Relaxed surfaces of Y2Rh2Al (C2/c)

Miller indices refer to the conventional cell with roughly a = 10.0 Å, b = 5.5 Å, c = 7.7 Å, beta = 105.3°. A slab's termination, or an adsorbate's site, needn't be the most stable one. Unless it was free, the lattice is the bulk crystal's, which may come from another functional.

A (11-1) slab with N added as an adsorbate (4 Al, 1 N, 8 Rh and 8 Y atoms), relaxed in RPBE with the first 10 atoms held:
21
Lattice="5.8089 0 0 1.5518 8.4067 0 0 0 22.8416" pbc="T T F"
Al 2.309 6.635 6.536
Y 2.218 3.383 6.675
Rh 0.809 0.592 7.15
Y 5.27 7.944 7.331
Rh 3.929 5.338 7.951
Rh 6.624 5.3 8.048
Y 5.187 2.655 8.646
Rh 2.402 1.696 9.018
Y 2.489 7.445 9.557
Al 2.45 4.189 9.673
Al 3.84 0.46 10.721
Y 5.424 5.578 10.835
Rh 4.046 2.953 11.184
Y 1.018 1.923 11.774
Rh 7 7.658 12.217
Rh 3.878 7.674 12.315
Y 2.643 4.918 13.114
Rh 5.618 4.067 13.288
N 1.918 2.876 13.575
Y 3.657 1.601 13.74
Al 5.485 6.444 13.783

A (11-1) slab (4 Al, 8 Rh and 8 Y atoms), relaxed in RPBE with the first 10 atoms held:
20
Lattice="5.8089 0 0 1.5518 8.4067 0 0 0 22.8416" pbc="T T F"
Al 2.309 6.635 6.536
Y 2.218 3.383 6.675
Rh 0.809 0.592 7.15
Y 5.27 7.944 7.331
Rh 3.929 5.338 7.951
Rh 6.624 5.3 8.048
Y 5.187 2.655 8.646
Rh 2.402 1.696 9.018
Y 2.489 7.445 9.557
Al 2.45 4.189 9.673
Al 3.892 0.426 10.668
Y 5.409 5.582 10.786
Rh 3.939 2.92 11.324
Y 1.154 1.963 11.699
Rh 7.083 7.734 12.293
Rh 3.971 7.687 12.396
Y 2.631 5.082 13.008
Rh 5.521 4.024 13.196
Y 4.124 1.239 13.67
Al 5.596 6.39 13.803
